Relaxed structures: Fm-3m Ni(100) on Fm-3m TaN(100)

8 cells of Ni(100) on 5 of TaN(100), with [010] along [01-3]; the film is strained by +0.0% and +0.0% in the plane and +0.0% along its normal. The learned potential PET-MAD placed the film on the substrate, for up to three pairs of terminations. DFT then relaxed up to 6 Å on each side of the interface, with the rest of the substrate held and the rest of the film rigid, and the same atoms of each slab alone.

The strained slab of Fm-3m Ni(100) alone (Ni56), relaxed in r2SCAN+rVV10:
56
Lattice="3.1032 6.2063 0 -6.2063 3.1032 0 0 0 24" pbc="T T F"
Ni -1.786 1.503 6.852
Ni 0.541 2.279 6.852
Ni -4.889 3.055 6.852
Ni -2.562 3.83 6.852
Ni -0.234 4.606 6.852
Ni 2.093 5.382 6.852
Ni -3.338 6.158 6.852
Ni -1.01 6.934 6.852
Ni -0.235 0.727 8.519
Ni -3.338 2.279 8.515
Ni -1.01 3.055 8.518
Ni 1.317 3.831 8.515
Ni -4.113 4.606 8.518
Ni -1.786 5.382 8.519
Ni 0.541 6.158 8.518
Ni -2.562 7.71 8.518
Ni -1.787 1.503 10.269
Ni 0.542 2.28 10.269
Ni -4.889 3.055 10.269
Ni -2.562 3.83 10.269
Ni -0.234 4.606 10.269
Ni 2.093 5.382 10.269
Ni -3.338 6.158 10.269
Ni -1.01 6.934 10.269
Ni -0.235 0.727 12
Ni -3.338 2.279 12
Ni -1.01 3.055 12
Ni 1.317 3.831 12
Ni -4.113 4.606 12
Ni -1.786 5.382 12
Ni 0.541 6.158 12
Ni -2.562 7.71 12
Ni -1.786 1.503 13.734
Ni 0.541 2.279 13.734
Ni -4.889 3.055 13.734
Ni -2.562 3.831 13.734
Ni -0.234 4.606 13.734
Ni 2.093 5.382 13.734
Ni -3.338 6.158 13.734
Ni -1.01 6.934 13.734
Ni -0.235 0.727 15.468
Ni -3.338 2.279 15.468
Ni -1.01 3.055 15.468
Ni 1.317 3.831 15.468
Ni -4.113 4.606 15.468
Ni -1.786 5.382 15.468
Ni 0.541 6.158 15.468
Ni -2.562 7.71 15.468
Ni -1.786 1.503 17.203
Ni 0.541 2.279 17.203
Ni -4.889 3.055 17.203
Ni -2.562 3.831 17.203
Ni -0.234 4.606 17.203
Ni 2.093 5.382 17.203
Ni -3.338 6.158 17.203
Ni -1.01 6.934 17.203
